Relaxed surfaces of WFeSi (F-43m)

Miller indices refer to the conventional cell with roughly a = 5.5 Å. A slab's termination, or an adsorbate's site, needn't be the most stable one. Unless it was free, the lattice is the bulk crystal's, which may come from another functional.

A (111) slab (5 Fe, 5 Si and 5 W atoms), relaxed in r2SCAN with the first 5 atoms held:
15
Lattice="3.8973 0 0 -1.9486 3.3751 0 0 0 29.0594" pbc="T T F"
W 0 2.25 12.143
Si 0 0 13.734
Fe 0 2.25 14.53
W 1.949 1.125 15.325
Si 0 2.25 16.916
Si 0 2.25 7.62
Fe 1.949 1.125 8.214
W 0 0 8.936
Si 1.949 1.125 10.564
Fe 0 0 11.369
Fe 1.949 1.125 17.73
W 0 0 18.491
Si 1.949 1.125 20.151
Fe 0 0 20.881
W 0 2.25 21.646

A (110) slab (8 Fe, 8 Si and 8 W atoms), relaxed in r2SCAN:
24
Lattice="3.8973 0 0 0 5.5116 0 0 0 28.3804" pbc="T T F"
Fe 1.949 1.316 7.435
Si 0 2.72 7.384
W 0 5.423 7.412
Si 1.949 0.024 9.319
W 1.949 2.765 9.284
Fe 0 4.178 9.317
W 0 0.021 11.279
Fe 1.949 1.393 11.266
Si 0 2.774 11.263
Si 1.949 0.018 13.219
W 1.949 2.773 13.212
Fe 0 4.153 13.215
W 0 0.017 15.168
Fe 1.949 1.397 15.166
Si 0 2.774 15.162
Si 1.949 0.018 17.117
W 1.949 2.776 17.102
Fe 0 4.149 17.115
W 0 0.01 19.097
Fe 1.949 1.422 19.064
Si 0 2.78 19.061
Fe 0 4.071 20.946
W 1.949 2.668 20.969
Si 1.949 5.475 20.996

A (331) slab (10 Fe, 10 Si and 10 W atoms), relaxed in r2SCAN with the first 12 atoms held:
30
Lattice="3.8973 0 0 1.9486 8.4939 0 0 0 26.7522" pbc="T T F"
Si 3.897 3.576 11.163
Fe 1.949 2.235 11.479
W 3.897 0.894 11.796
Si 1.949 6.706 12.428
Fe 3.897 5.365 12.744
W 1.949 4.023 13.06
Si 1.949 1.341 13.692
Fe 0 0 14.008
W 3.897 7.153 14.324
Si 3.897 4.47 14.957
Fe 1.949 3.129 15.273
W 3.897 1.788 15.589
Si 3.897 2.424 7.634
Fe 1.949 1.199 7.796
W 1.949 8.32 8.076
Si 1.949 5.764 8.659
Fe 3.897 4.444 8.951
W 1.949 3.126 9.201
Si 1.949 0.444 9.921
Fe 1.949 7.609 10.224
W 3.897 6.245 10.514
Si 1.949 7.613 16.245
Fe 3.897 6.299 16.546
W 1.949 4.929 16.856
Si 1.949 2.189 17.503
Fe 3.897 0.882 17.801
W 3.897 7.981 18.116
Si 3.897 5.321 18.741
Fe 1.949 3.935 18.973
W 3.897 2.663 19.319

A (100) slab (12 Fe, 12 Si and 12 W atoms), relaxed in r2SCAN with the first 12 atoms held:
36
Lattice="5.5116 0 0 0 5.5116 0 0 0 29.8968" pbc="T T F"
Fe 4.134 1.378 12.882
Fe 1.378 4.134 12.882
W 0 0 14.259
Si 2.756 0 14.259
Si 0 2.756 14.259
W 2.756 2.756 14.259
Fe 1.378 1.378 15.637
Fe 4.134 4.134 15.637
Si 0 0 17.015
W 2.756 0 17.015
W 0 2.756 17.015
Si 2.756 2.756 17.015
Fe 4.134 1.378 7.457
Fe 1.378 4.134 7.458
Si 2.756 0 8.709
Si 0 2.756 8.709
W 0 0 8.755
W 2.756 2.755 8.755
Fe 1.378 1.378 10.144
Fe 4.134 4.134 10.144
Si 0 0 11.503
W 2.756 0 11.486
W 0 2.756 11.486
Si 2.756 2.756 11.503
Fe 4.134 1.378 18.401
Fe 1.378 4.134 18.426
W 5.506 0.006 19.779
Si 0.001 2.757 19.765
W 2.761 2.75 19.779
Si 2.754 5.51 19.765
Fe 1.378 1.378 21.16
Fe 4.134 4.134 21.16
W 3.125 0.369 22.373
W 5.142 2.387 22.373
Si 2.53 2.981 22.528
Si 0.225 5.286 22.528
